Relaxed structures from a DFT study of these cases:
- a 2-atom Cu cluster on Ag(111)
- a single Cu adatom on Ag(111)
- a 3-atom Cu cluster on Ag(111)
- a 4-atom Cu cluster on Ag(111)
- a 5-atom Cu cluster on Ag(111)
- a 6-atom Cu cluster on Ag(111)

They can include metastable forms and reference structures, such as a clean host or a free molecule. Learned potentials proposed many of the starting structures, and made any amorphous part.

A clean slab (Ag64), relaxed in r2SCAN+rVV10 with the first 32 atoms held:
64
Lattice="11.5315 0 0 5.7657 9.9866 0 0 0 25.6" pbc="T T F"
Ag 1.441 0.832 2
Ag 4.324 0.832 2
Ag 7.207 0.832 2
Ag 10.09 0.832 2
Ag 2.883 3.329 2
Ag 5.766 3.329 2
Ag 8.649 3.329 2
Ag 11.531 3.329 2
Ag 4.324 5.825 2
Ag 7.207 5.825 2
Ag 10.09 5.825 2
Ag 12.973 5.825 2
Ag 5.766 8.322 2
Ag 8.649 8.322 2
Ag 11.531 8.322 2
Ag 14.414 8.322 2
Ag 2.883 1.664 4.354
Ag 5.766 1.664 4.354
Ag 8.649 1.664 4.354
Ag 11.531 1.664 4.354
Ag 4.324 4.161 4.354
Ag 7.207 4.161 4.354
Ag 10.09 4.161 4.354
Ag 12.973 4.161 4.354
Ag 5.766 6.658 4.354
Ag 8.649 6.658 4.354
Ag 11.531 6.658 4.354
Ag 14.414 6.658 4.354
Ag 7.207 9.154 4.354
Ag 10.09 9.154 4.354
Ag 12.973 9.154 4.354
Ag 15.856 9.154 4.354
Ag 0 0 6.678
Ag 2.883 0 6.678
Ag 5.766 0 6.678
Ag 8.649 0 6.678
Ag 1.441 2.497 6.678
Ag 4.324 2.497 6.678
Ag 7.207 2.497 6.678
Ag 10.09 2.497 6.678
Ag 2.883 4.993 6.678
Ag 5.766 4.993 6.678
Ag 8.649 4.993 6.678
Ag 11.531 4.993 6.678
Ag 4.324 7.49 6.678
Ag 7.207 7.49 6.678
Ag 10.09 7.49 6.678
Ag 12.973 7.49 6.678
Ag 1.441 0.832 9.019
Ag 4.324 0.832 9.019
Ag 7.207 0.832 9.019
Ag 10.09 0.832 9.019
Ag 2.883 3.329 9.019
Ag 5.766 3.329 9.019
Ag 8.649 3.329 9.019
Ag 11.531 3.329 9.019
Ag 4.324 5.825 9.019
Ag 7.207 5.825 9.019
Ag 10.09 5.825 9.019
Ag 12.973 5.825 9.019
Ag 5.766 8.322 9.019
Ag 8.649 8.322 9.019
Ag 11.531 8.322 9.019
Ag 14.414 8.322 9.019

A slab (Ag64Cu), relaxed in r2SCAN+rVV10 with the first 32 atoms held:
65
Lattice="11.5315 0 0 5.7657 9.9866 0 0 0 25.6" pbc="T T F"
Ag 1.441 0.832 2
Ag 4.324 0.832 2
Ag 7.207 0.832 2
Ag 10.09 0.832 2
Ag 2.883 3.329 2
Ag 5.766 3.329 2
Ag 8.649 3.329 2
Ag 11.532 3.329 2
Ag 4.324 5.826 2
Ag 7.207 5.826 2
Ag 10.09 5.826 2
Ag 12.973 5.826 2
Ag 5.766 8.322 2
Ag 8.649 8.322 2
Ag 11.532 8.322 2
Ag 14.414 8.322 2
Ag 2.883 1.664 4.354
Ag 5.766 1.664 4.354
Ag 8.649 1.664 4.354
Ag 11.532 1.664 4.354
Ag 4.324 4.161 4.354
Ag 7.207 4.161 4.354
Ag 10.09 4.161 4.354
Ag 12.973 4.161 4.354
Ag 5.766 6.658 4.354
Ag 8.649 6.658 4.354
Ag 11.532 6.658 4.354
Ag 14.414 6.658 4.354
Ag 7.207 9.154 4.354
Ag 10.09 9.154 4.354
Ag 12.973 9.154 4.354
Ag 15.856 9.154 4.354
Ag 5.77 0.002 6.677
Ag 8.646 0 6.668
Ag 11.522 0.002 6.677
Ag 4.324 2.495 6.681
Ag 7.206 2.494 6.668
Ag 10.086 2.494 6.668
Ag 12.967 2.495 6.681
Ag 5.763 4.989 6.681
Ag 8.645 4.983 6.677
Ag 11.528 4.989 6.681
Ag 14.411 4.991 6.674
Ag 7.204 7.488 6.667
Ag 10.087 7.488 6.668
Ag 12.972 7.49 6.681
Ag 15.851 7.49 6.681
Ag 8.646 9.984 6.668
Ag 1.448 0.828 9.009
Ag 4.311 0.828 9.008
Ag 7.17 0.811 9.013
Ag 10.121 0.81 9.011
Ag 2.879 3.329 9.014
Ag 5.767 3.324 9.027
Ag 11.523 3.324 9.028
Ag 8.645 3.366 9.012
Ag 4.319 5.822 9.015
Ag 7.2 5.833 9.009
Ag 10.09 5.833 9.009
Ag 12.971 5.822 9.014
Ag 5.769 8.312 9.009
Ag 8.645 8.32 9.007
Ag 11.521 8.313 9.009
Ag 14.411 8.325 9.028
Cu 8.648 1.663 10.872

A slab (Ag64Cu), relaxed in r2SCAN+rVV10 with the first 32 atoms held:
65
Lattice="11.5315 0 0 5.7657 9.9866 0 0 0 25.6" pbc="T T F"
Ag 1.441 0.832 2
Ag 4.324 0.832 2
Ag 7.207 0.832 2
Ag 10.09 0.832 2
Ag 2.883 3.329 2
Ag 5.766 3.329 2
Ag 8.649 3.329 2
Ag 11.532 3.329 2
Ag 4.324 5.826 2
Ag 7.207 5.826 2
Ag 10.09 5.826 2
Ag 12.973 5.826 2
Ag 5.766 8.322 2
Ag 8.649 8.322 2
Ag 11.532 8.322 2
Ag 14.414 8.322 2
Ag 2.883 1.664 4.354
Ag 5.766 1.664 4.354
Ag 8.649 1.664 4.354
Ag 11.532 1.664 4.354
Ag 4.324 4.161 4.354
Ag 7.207 4.161 4.354
Ag 10.09 4.161 4.354
Ag 12.973 4.161 4.354
Ag 5.766 6.658 4.354
Ag 8.649 6.658 4.354
Ag 11.532 6.658 4.354
Ag 14.414 6.658 4.354
Ag 7.207 9.154 4.354
Ag 10.09 9.154 4.354
Ag 12.973 9.154 4.354
Ag 15.856 9.154 4.354
Ag 2.877 0.003 6.679
Ag 5.759 0 6.678
Ag 8.649 0 6.678
Ag 11.531 0.004 6.678
Ag 4.315 2.494 6.679
Ag 7.204 2.493 6.67
Ag 10.093 2.494 6.678
Ag 12.97 2.495 6.66
Ag 5.763 4.991 6.675
Ag 8.645 4.991 6.675
Ag 11.532 4.987 6.678
Ag 14.407 4.987 6.679
Ag 7.204 7.488 6.675
Ag 10.088 7.489 6.67
Ag 12.97 7.484 6.678
Ag 15.851 7.489 6.67
Ag 1.438 0.793 9.013
Ag 4.319 0.831 9.032
Ag 7.204 0.829 9.011
Ag 10.088 0.831 9.032
Ag 2.911 3.345 9.013
Ag 5.771 3.328 9.007
Ag 8.636 3.328 9.007
Ag 11.496 3.346 9.013
Ag 4.326 5.83 9.007
Ag 7.204 5.823 9.014
Ag 10.081 5.831 9.008
Ag 12.969 5.822 9.032
Ag 5.759 8.312 9.007
Ag 8.649 8.311 9.008
Ag 11.528 8.32 9.012
Ag 14.41 8.32 9.011
Cu 12.968 2.494 10.88

A clean slab (Ag64), relaxed in RPBE with the first 32 atoms held:
64
Lattice="11.9102 0 0 5.9551 10.3145 0 0 0 26.4407" pbc="T T F"
Ag 1.489 0.86 2.066
Ag 4.466 0.86 2.066
Ag 7.444 0.86 2.066
Ag 10.421 0.86 2.066
Ag 2.977 3.438 2.066
Ag 5.955 3.438 2.066
Ag 8.933 3.438 2.066
Ag 11.91 3.438 2.066
Ag 4.466 6.017 2.066
Ag 7.444 6.017 2.066
Ag 10.421 6.017 2.066
Ag 13.399 6.017 2.066
Ag 5.955 8.595 2.066
Ag 8.933 8.595 2.066
Ag 11.91 8.595 2.066
Ag 14.888 8.595 2.066
Ag 2.978 1.719 4.497
Ag 5.955 1.719 4.497
Ag 8.933 1.719 4.497
Ag 11.91 1.719 4.497
Ag 4.466 4.298 4.497
Ag 7.444 4.298 4.497
Ag 10.421 4.298 4.497
Ag 13.399 4.298 4.497
Ag 5.955 6.876 4.497
Ag 8.933 6.876 4.497
Ag 11.91 6.876 4.497
Ag 14.888 6.876 4.497
Ag 7.444 9.455 4.497
Ag 10.421 9.455 4.497
Ag 13.399 9.455 4.497
Ag 16.377 9.455 4.497
Ag 0 0 6.889
Ag 2.978 0 6.889
Ag 5.955 0 6.889
Ag 8.933 0 6.889
Ag 1.489 2.579 6.889
Ag 4.466 2.579 6.889
Ag 7.444 2.579 6.889
Ag 10.421 2.579 6.889
Ag 2.978 5.157 6.889
Ag 5.955 5.157 6.889
Ag 8.933 5.157 6.889
Ag 11.91 5.157 6.889
Ag 4.466 7.736 6.889
Ag 7.444 7.736 6.889
Ag 10.421 7.736 6.889
Ag 13.399 7.736 6.889
Ag 1.489 0.86 9.306
Ag 4.466 0.86 9.306
Ag 7.444 0.86 9.306
Ag 10.421 0.86 9.306
Ag 2.977 3.438 9.306
Ag 5.955 3.438 9.306
Ag 8.933 3.438 9.306
Ag 11.91 3.438 9.306
Ag 4.466 6.017 9.306
Ag 7.444 6.017 9.306
Ag 10.421 6.017 9.306
Ag 13.399 6.017 9.306
Ag 5.955 8.595 9.306
Ag 8.933 8.595 9.306
Ag 11.91 8.595 9.306
Ag 14.888 8.595 9.306

A slab (Ag64Cu), relaxed in RPBE with the first 32 atoms held:
65
Lattice="11.9102 0 0 5.9551 10.3145 0 0 0 26.4407" pbc="T T F"
Ag 1.488 0.859 2.066
Ag 4.466 0.859 2.066
Ag 7.444 0.859 2.066
Ag 10.421 0.859 2.066
Ag 2.978 3.438 2.066
Ag 5.955 3.438 2.066
Ag 8.933 3.438 2.066
Ag 11.911 3.438 2.066
Ag 4.466 6.017 2.066
Ag 7.444 6.017 2.066
Ag 10.421 6.017 2.066
Ag 13.399 6.017 2.066
Ag 5.955 8.595 2.066
Ag 8.933 8.595 2.066
Ag 11.911 8.595 2.066
Ag 14.887 8.595 2.066
Ag 2.978 1.719 4.497
Ag 5.955 1.719 4.497
Ag 8.933 1.719 4.497
Ag 11.911 1.719 4.497
Ag 4.466 4.298 4.497
Ag 7.444 4.298 4.497
Ag 10.421 4.298 4.497
Ag 13.399 4.298 4.497
Ag 5.955 6.877 4.497
Ag 8.933 6.877 4.497
Ag 11.911 6.877 4.497
Ag 14.887 6.877 4.497
Ag 7.444 9.455 4.497
Ag 10.421 9.455 4.497
Ag 13.399 9.455 4.497
Ag 16.377 9.455 4.497
Ag 5.959 0.002 6.889
Ag 8.93 0 6.879
Ag 11.9 0.002 6.889
Ag 4.466 2.577 6.892
Ag 7.442 2.576 6.879
Ag 10.417 2.576 6.879
Ag 13.393 2.577 6.893
Ag 8.929 5.147 6.889
Ag 5.952 5.153 6.892
Ag 11.906 5.153 6.892
Ag 14.884 5.155 6.886
Ag 7.441 7.734 6.878
Ag 10.418 7.734 6.879
Ag 13.398 7.736 6.893
Ag 16.371 7.736 6.892
Ag 8.93 10.312 6.879
Ag 7.406 0.838 9.299
Ag 10.453 0.837 9.298
Ag 1.496 0.855 9.295
Ag 4.453 0.855 9.295
Ag 2.974 3.438 9.301
Ag 5.956 3.433 9.315
Ag 11.901 3.433 9.315
Ag 8.929 3.476 9.298
Ag 4.461 6.014 9.302
Ag 7.437 6.025 9.296
Ag 10.421 6.024 9.295
Ag 13.398 6.013 9.301
Ag 5.959 8.585 9.296
Ag 8.929 8.593 9.293
Ag 11.9 8.586 9.295
Ag 14.884 8.599 9.315
Cu 8.932 1.717 11.22

A clean slab (Ag64), relaxed in PBEsol with the first 32 atoms held:
64
Lattice="11.467 0 0 5.7335 9.9307 0 0 0 25.4569" pbc="T T F"
Ag 1.433 0.828 1.989
Ag 4.3 0.828 1.989
Ag 7.167 0.828 1.989
Ag 10.034 0.828 1.989
Ag 2.867 3.31 1.989
Ag 5.734 3.31 1.989
Ag 8.6 3.31 1.989
Ag 11.467 3.31 1.989
Ag 4.3 5.793 1.989
Ag 7.167 5.793 1.989
Ag 10.034 5.793 1.989
Ag 12.9 5.793 1.989
Ag 5.734 8.276 1.989
Ag 8.6 8.276 1.989
Ag 11.467 8.276 1.989
Ag 14.334 8.276 1.989
Ag 2.867 1.655 4.33
Ag 5.734 1.655 4.33
Ag 8.6 1.655 4.33
Ag 11.467 1.655 4.33
Ag 4.3 4.138 4.33
Ag 7.167 4.138 4.33
Ag 10.034 4.138 4.33
Ag 12.9 4.138 4.33
Ag 5.734 6.62 4.33
Ag 8.6 6.62 4.33
Ag 11.467 6.62 4.33
Ag 14.334 6.62 4.33
Ag 7.167 9.103 4.33
Ag 10.034 9.103 4.33
Ag 12.9 9.103 4.33
Ag 15.767 9.103 4.33
Ag 0 0 6.637
Ag 2.867 0 6.637
Ag 5.734 0 6.637
Ag 8.6 0 6.637
Ag 1.433 2.483 6.637
Ag 4.3 2.483 6.637
Ag 7.167 2.483 6.637
Ag 10.034 2.483 6.637
Ag 2.867 4.965 6.637
Ag 5.734 4.965 6.637
Ag 8.6 4.965 6.637
Ag 11.467 4.965 6.637
Ag 4.3 7.448 6.637
Ag 7.167 7.448 6.637
Ag 10.034 7.448 6.637
Ag 12.9 7.448 6.637
Ag 1.433 0.828 8.956
Ag 4.3 0.828 8.956
Ag 7.167 0.828 8.956
Ag 10.034 0.828 8.956
Ag 2.867 3.31 8.956
Ag 5.734 3.31 8.956
Ag 8.6 3.31 8.956
Ag 11.467 3.31 8.956
Ag 4.3 5.793 8.956
Ag 7.167 5.793 8.956
Ag 10.034 5.793 8.956
Ag 12.9 5.793 8.956
Ag 5.734 8.276 8.956
Ag 8.6 8.276 8.956
Ag 11.467 8.276 8.956
Ag 14.334 8.276 8.956

A slab (Ag64Cu), relaxed in PBEsol with the first 32 atoms held:
65
Lattice="11.467 0 0 5.7335 9.9307 0 0 0 25.4569" pbc="T T F"
Ag 1.433 0.827 1.989
Ag 4.3 0.827 1.989
Ag 7.167 0.827 1.989
Ag 10.034 0.827 1.989
Ag 2.867 3.31 1.989
Ag 5.734 3.31 1.989
Ag 8.601 3.31 1.989
Ag 11.467 3.31 1.989
Ag 4.3 5.793 1.989
Ag 7.167 5.793 1.989
Ag 10.034 5.793 1.989
Ag 12.901 5.793 1.989
Ag 5.734 8.275 1.989
Ag 8.601 8.275 1.989
Ag 11.467 8.275 1.989
Ag 14.333 8.275 1.989
Ag 2.867 1.655 4.33
Ag 5.734 1.655 4.33
Ag 8.601 1.655 4.33
Ag 11.467 1.655 4.33
Ag 4.3 4.138 4.33
Ag 7.167 4.138 4.33
Ag 10.034 4.138 4.33
Ag 12.901 4.138 4.33
Ag 5.734 6.621 4.33
Ag 8.601 6.621 4.33
Ag 11.467 6.621 4.33
Ag 14.333 6.621 4.33
Ag 7.167 9.103 4.33
Ag 10.034 9.103 4.33
Ag 12.9 9.103 4.33
Ag 15.767 9.103 4.33
Ag 5.738 0.002 6.637
Ag 8.597 0 6.627
Ag 11.457 0.002 6.637
Ag 4.3 2.481 6.64
Ag 7.165 2.48 6.627
Ag 10.029 2.48 6.627
Ag 12.895 2.481 6.64
Ag 5.731 4.961 6.64
Ag 8.597 4.955 6.637
Ag 11.463 4.961 6.64
Ag 14.331 4.963 6.634
Ag 7.164 7.446 6.627
Ag 10.031 7.446 6.627
Ag 12.899 7.448 6.64
Ag 15.762 7.448 6.64
Ag 8.597 9.928 6.627
Ag 1.44 0.823 8.946
Ag 4.287 0.823 8.946
Ag 7.13 0.806 8.95
Ag 10.064 0.805 8.948
Ag 8.597 3.347 8.949
Ag 7.16 5.8 8.946
Ag 10.033 5.8 8.946
Ag 5.737 8.266 8.947
Ag 8.597 8.273 8.944
Ag 11.457 8.266 8.946
Ag 2.863 3.31 8.952
Ag 5.734 3.305 8.965
Ag 11.459 3.305 8.965
Ag 4.295 5.79 8.952
Ag 12.899 5.79 8.952
Ag 14.33 8.279 8.965
Cu 8.6 1.653 10.799

A slab (Ag64Cu2), relaxed in r2SCAN+rVV10 with the first 32 atoms held:
66
Lattice="11.5315 0 0 5.7657 9.9866 0 0 0 25.6" pbc="T T F"
Ag 1.441 0.832 2
Ag 4.324 0.832 2
Ag 7.207 0.832 2
Ag 10.09 0.832 2
Ag 2.883 3.329 2
Ag 5.766 3.329 2
Ag 8.649 3.329 2
Ag 11.532 3.329 2
Ag 4.324 5.826 2
Ag 7.207 5.826 2
Ag 10.09 5.826 2
Ag 12.973 5.826 2
Ag 5.766 8.322 2
Ag 8.649 8.322 2
Ag 11.532 8.322 2
Ag 14.414 8.322 2
Ag 2.883 1.664 4.354
Ag 5.766 1.664 4.354
Ag 8.649 1.664 4.354
Ag 11.532 1.664 4.354
Ag 4.324 4.161 4.354
Ag 7.207 4.161 4.354
Ag 10.09 4.161 4.354
Ag 12.973 4.161 4.354
Ag 5.766 6.658 4.354
Ag 8.649 6.658 4.354
Ag 11.532 6.658 4.354
Ag 14.414 6.658 4.354
Ag 7.207 9.154 4.354
Ag 10.09 9.154 4.354
Ag 12.973 9.154 4.354
Ag 15.856 9.154 4.354
Ag 2.885 0.006 6.681
Ag 11.523 0.006 6.681
Ag 4.323 2.49 6.681
Ag 7.203 2.498 6.656
Ag 10.083 2.49 6.682
Ag 12.969 2.498 6.686
Ag 2.88 4.989 6.678
Ag 5.762 4.985 6.678
Ag 8.644 4.985 6.679
Ag 11.527 4.989 6.678
Ag 4.324 7.486 6.67
Ag 7.204 7.494 6.663
Ag 10.083 7.486 6.671
Ag 12.969 7.491 6.685
Ag 11.514 9.979 6.654
Ag 14.425 9.979 6.654
Ag 7.204 0.747 8.895
Ag 1.438 0.831 9.01
Ag 2.881 3.328 9.026
Ag 11.524 3.327 9.026
Ag 5.752 3.369 9.022
Ag 8.65 3.367 9.025
Ag 4.317 5.834 9.01
Ag 7.202 5.848 9.002
Ag 10.088 5.833 9.01
Ag 12.968 5.818 9.012
Ag 5.766 8.325 9.006
Ag 8.64 8.326 9.006
Ag 11.512 8.304 9.019
Ag 14.425 8.304 9.02
Ag 4.307 0.832 9.063
Ag 10.101 0.83 9.061
Cu 8.418 1.647 10.897
Cu 5.995 1.654 10.895

A slab (Ag64Cu2), relaxed in r2SCAN+rVV10 with the first 32 atoms held:
66
Lattice="11.5315 0 0 5.7657 9.9866 0 0 0 25.6" pbc="T T F"
Ag 1.441 0.832 2
Ag 4.324 0.832 2
Ag 7.207 0.832 2
Ag 10.09 0.832 2
Ag 2.883 3.329 2
Ag 5.766 3.329 2
Ag 8.649 3.329 2
Ag 11.532 3.329 2
Ag 4.324 5.826 2
Ag 7.207 5.826 2
Ag 10.09 5.826 2
Ag 12.973 5.826 2
Ag 5.766 8.322 2
Ag 8.649 8.322 2
Ag 11.532 8.322 2
Ag 14.414 8.322 2
Ag 2.883 1.664 4.354
Ag 5.766 1.664 4.354
Ag 8.649 1.664 4.354
Ag 11.532 1.664 4.354
Ag 4.324 4.161 4.354
Ag 7.207 4.161 4.354
Ag 10.09 4.161 4.354
Ag 12.973 4.161 4.354
Ag 5.766 6.658 4.354
Ag 8.649 6.658 4.354
Ag 11.532 6.658 4.354
Ag 14.414 6.658 4.354
Ag 7.207 9.154 4.354
Ag 10.09 9.154 4.354
Ag 12.973 9.154 4.354
Ag 15.856 9.154 4.354
Ag 5.757 0 6.684
Ag 8.654 0 6.684
Ag 4.32 2.484 6.688
Ag 7.205 2.493 6.677
Ag 10.091 2.484 6.688
Ag 12.971 2.514 6.651
Ag 5.762 4.988 6.672
Ag 8.648 4.988 6.672
Ag 11.527 4.996 6.671
Ag 14.414 4.996 6.671
Ag 4.325 7.49 6.676
Ag 7.205 7.495 6.686
Ag 10.085 7.49 6.676
Ag 12.971 7.496 6.678
Ag 8.651 9.979 6.659
Ag 17.291 9.979 6.659
Ag 1.439 0.913 8.9
Ag 7.205 0.831 9.007
Ag 2.892 3.347 9.021
Ag 5.767 3.322 9.01
Ag 8.644 3.322 9.01
Ag 11.518 3.348 9.021
Ag 4.321 5.816 9.008
Ag 7.205 5.805 9.004
Ag 10.088 5.816 9.008
Ag 12.97 5.829 9.007
Ag 5.75 8.284 9.025
Ag 8.66 8.284 9.026
Ag 11.53 8.319 9.027
Ag 14.411 8.319 9.027
Ag 4.336 0.828 9.067
Ag 10.075 0.828 9.067
Cu 0.231 0.008 10.907
Cu 2.65 0.01 10.907

A slab (Ag64Cu2), relaxed in RPBE with the first 32 atoms held:
66
Lattice="11.9102 0 0 5.9551 10.3145 0 0 0 26.4407" pbc="T T F"
Ag 1.488 0.859 2.066
Ag 4.466 0.859 2.066
Ag 7.444 0.859 2.066
Ag 10.421 0.859 2.066
Ag 2.978 3.438 2.066
Ag 5.955 3.438 2.066
Ag 8.933 3.438 2.066
Ag 11.911 3.438 2.066
Ag 4.466 6.017 2.066
Ag 7.444 6.017 2.066
Ag 10.421 6.017 2.066
Ag 13.399 6.017 2.066
Ag 5.955 8.595 2.066
Ag 8.933 8.595 2.066
Ag 11.911 8.595 2.066
Ag 14.887 8.595 2.066
Ag 2.978 1.719 4.497
Ag 5.955 1.719 4.497
Ag 8.933 1.719 4.497
Ag 11.911 1.719 4.497
Ag 4.466 4.298 4.497
Ag 7.444 4.298 4.497
Ag 10.421 4.298 4.497
Ag 13.399 4.298 4.497
Ag 5.955 6.877 4.497
Ag 8.933 6.877 4.497
Ag 11.911 6.877 4.497
Ag 14.887 6.877 4.497
Ag 7.444 9.455 4.497
Ag 10.421 9.455 4.497
Ag 13.399 9.455 4.497
Ag 16.377 9.455 4.497
Ag 2.979 0.006 6.893
Ag 11.901 0.006 6.893
Ag 4.465 2.572 6.893
Ag 7.44 2.58 6.867
Ag 10.414 2.572 6.894
Ag 13.395 2.58 6.898
Ag 5.952 5.149 6.89
Ag 8.928 5.148 6.891
Ag 2.974 5.153 6.89
Ag 11.905 5.152 6.89
Ag 4.466 7.731 6.882
Ag 7.44 7.74 6.874
Ag 10.414 7.731 6.882
Ag 13.395 7.737 6.896
Ag 11.892 10.307 6.865
Ag 14.899 10.306 6.865
Ag 7.44 0.772 9.178
Ag 1.485 0.858 9.296
Ag 10.432 0.858 9.349
Ag 2.975 3.437 9.313
Ag 11.902 3.437 9.313
Ag 5.941 3.48 9.309
Ag 8.934 3.478 9.312
Ag 4.459 6.025 9.296
Ag 7.439 6.04 9.288
Ag 10.419 6.024 9.296
Ag 13.394 6.009 9.299
Ag 5.955 8.598 9.293
Ag 8.924 8.599 9.293
Ag 11.89 8.577 9.306
Ag 14.899 8.577 9.307
Ag 4.448 0.859 9.351
Cu 6.192 1.708 11.244
Cu 8.694 1.701 11.245

A slab (Ag64Cu2), relaxed in PBEsol with the first 32 atoms held:
66
Lattice="11.467 0 0 5.7335 9.9307 0 0 0 25.4569" pbc="T T F"
Ag 1.433 0.827 1.989
Ag 4.3 0.827 1.989
Ag 7.167 0.827 1.989
Ag 10.034 0.827 1.989
Ag 2.867 3.31 1.989
Ag 5.734 3.31 1.989
Ag 8.601 3.31 1.989
Ag 11.467 3.31 1.989
Ag 4.3 5.793 1.989
Ag 7.167 5.793 1.989
Ag 10.034 5.793 1.989
Ag 12.901 5.793 1.989
Ag 5.734 8.275 1.989
Ag 8.601 8.275 1.989
Ag 11.467 8.275 1.989
Ag 14.333 8.275 1.989
Ag 2.867 1.655 4.33
Ag 5.734 1.655 4.33
Ag 8.601 1.655 4.33
Ag 11.467 1.655 4.33
Ag 4.3 4.138 4.33
Ag 7.167 4.138 4.33
Ag 10.034 4.138 4.33
Ag 12.901 4.138 4.33
Ag 5.734 6.621 4.33
Ag 8.601 6.621 4.33
Ag 11.467 6.621 4.33
Ag 14.333 6.621 4.33
Ag 7.167 9.103 4.33
Ag 10.034 9.103 4.33
Ag 12.9 9.103 4.33
Ag 15.767 9.103 4.33
Ag 2.869 0.006 6.641
Ag 11.458 0.006 6.64
Ag 4.299 2.476 6.641
Ag 7.163 2.484 6.615
Ag 10.027 2.476 6.641
Ag 12.897 2.484 6.645
Ag 2.864 4.961 6.638
Ag 5.73 4.957 6.638
Ag 8.595 4.957 6.638
Ag 11.462 4.961 6.638
Ag 4.3 7.444 6.63
Ag 10.026 7.444 6.63
Ag 12.897 7.449 6.644
Ag 7.163 7.452 6.622
Ag 11.45 9.923 6.614
Ag 14.344 9.923 6.614
Ag 7.163 0.743 8.833
Ag 1.43 0.826 8.947
Ag 4.293 5.801 8.947
Ag 7.162 5.815 8.939
Ag 10.031 5.8 8.947
Ag 12.896 5.785 8.95
Ag 5.734 8.279 8.944
Ag 8.592 8.279 8.943
Ag 4.283 0.827 9
Ag 10.044 0.826 8.998
Ag 2.865 3.309 8.963
Ag 8.602 3.348 8.962
Ag 11.459 3.309 8.963
Ag 5.72 3.35 8.959
Ag 11.447 8.258 8.956
Ag 14.344 8.258 8.957
Cu 5.961 1.645 10.822
Cu 8.371 1.637 10.824

A slab (Ag64Cu3), relaxed in r2SCAN+rVV10 with the first 32 atoms held:
67
Lattice="11.5315 0 0 5.7657 9.9866 0 0 0 25.6" pbc="T T F"
Ag 1.441 0.832 2
Ag 4.324 0.832 2
Ag 7.207 0.832 2
Ag 10.09 0.832 2
Ag 2.883 3.329 2
Ag 5.766 3.329 2
Ag 8.649 3.329 2
Ag 11.532 3.329 2
Ag 4.324 5.826 2
Ag 7.207 5.826 2
Ag 10.09 5.826 2
Ag 12.973 5.826 2
Ag 5.766 8.322 2
Ag 8.649 8.322 2
Ag 11.532 8.322 2
Ag 14.414 8.322 2
Ag 2.883 1.664 4.354
Ag 5.766 1.664 4.354
Ag 8.649 1.664 4.354
Ag 11.532 1.664 4.354
Ag 4.324 4.161 4.354
Ag 7.207 4.161 4.354
Ag 10.09 4.161 4.354
Ag 12.973 4.161 4.354
Ag 5.766 6.658 4.354
Ag 8.649 6.658 4.354
Ag 11.532 6.658 4.354
Ag 14.414 6.658 4.354
Ag 7.207 9.154 4.354
Ag 10.09 9.154 4.354
Ag 12.973 9.154 4.354
Ag 15.856 9.154 4.354
Ag 2.889 0.003 6.687
Ag 11.523 0.003 6.687
Ag 1.44 2.494 6.679
Ag 4.317 2.486 6.67
Ag 7.206 2.495 6.666
Ag 10.095 2.486 6.67
Ag 2.887 4.989 6.685
Ag 5.769 5.002 6.67
Ag 8.642 5.002 6.67
Ag 11.524 4.989 6.685
Ag 4.324 7.489 6.679
Ag 7.206 7.481 6.687
Ag 10.088 7.49 6.679
Ag 12.972 7.495 6.685
Ag 11.519 9.985 6.67
Ag 14.424 9.985 6.67
Ag 7.206 0.732 8.953
Ag 1.44 0.825 9.012
Ag 2.862 3.322 9.027
Ag 11.548 3.322 9.027
Ag 5.678 3.378 8.953
Ag 8.732 3.377 8.953
Ag 4.318 5.843 9.027
Ag 10.093 5.843 9.027
Ag 12.971 5.824 9.01
Ag 5.77 8.324 9.012
Ag 8.641 8.324 9.012
Ag 11.515 8.307 9.027
Ag 14.427 8.307 9.028
Ag 4.318 0.829 9.09
Ag 10.093 0.828 9.091
Ag 7.205 5.83 9.091
Cu 5.989 1.793 10.928
Cu 8.423 1.793 10.928
Cu 7.206 3.901 10.928

A slab (Ag64Cu3), relaxed in r2SCAN+rVV10 with the first 32 atoms held:
67
Lattice="11.5315 0 0 5.7657 9.9866 0 0 0 25.6" pbc="T T F"
Ag 1.441 0.832 2
Ag 4.324 0.832 2
Ag 7.207 0.832 2
Ag 10.09 0.832 2
Ag 2.883 3.329 2
Ag 5.766 3.329 2
Ag 8.649 3.329 2
Ag 11.532 3.329 2
Ag 4.324 5.826 2
Ag 7.207 5.826 2
Ag 10.09 5.826 2
Ag 12.973 5.826 2
Ag 5.766 8.322 2
Ag 8.649 8.322 2
Ag 11.532 8.322 2
Ag 14.414 8.322 2
Ag 2.883 1.664 4.354
Ag 5.766 1.664 4.354
Ag 8.649 1.664 4.354
Ag 11.532 1.664 4.354
Ag 4.324 4.161 4.354
Ag 7.207 4.161 4.354
Ag 10.09 4.161 4.354
Ag 12.973 4.161 4.354
Ag 5.766 6.658 4.354
Ag 8.649 6.658 4.354
Ag 11.532 6.658 4.354
Ag 14.414 6.658 4.354
Ag 7.207 9.154 4.354
Ag 10.09 9.154 4.354
Ag 12.973 9.154 4.354
Ag 15.856 9.154 4.354
Ag 12.97 2.522 6.644
Ag 8.669 9.971 6.644
Ag 17.271 9.971 6.644
Ag 5.759 0.003 6.682
Ag 8.649 0.003 6.683
Ag 4.316 2.492 6.693
Ag 7.204 2.497 6.688
Ag 10.091 2.492 6.692
Ag 2.882 4.986 6.683
Ag 5.764 4.99 6.688
Ag 8.643 4.99 6.688
Ag 11.525 4.986 6.682
Ag 4.327 7.488 6.682
Ag 7.204 7.493 6.692
Ag 10.08 7.488 6.683
Ag 12.97 7.488 6.663
Ag 1.438 0.83 8.809
Ag 7.204 0.827 9.012
Ag 5.76 3.325 9.032
Ag 8.645 3.326 9.032
Ag 4.317 5.824 9.012
Ag 7.202 5.824 9.032
Ag 10.088 5.825 9.012
Ag 12.968 5.832 9.006
Ag 11.535 8.315 9.006
Ag 14.403 8.315 9.005
Ag 4.352 0.825 9.064
Ag 10.056 0.826 9.067
Ag 2.889 3.354 9.067
Ag 11.514 3.357 9.064
Ag 5.742 8.294 9.064
Ag 8.663 8.295 9.066
Cu 2.655 1.526 10.922
Cu 11.759 1.536 10.922
Cu 7.2 9.415 10.921
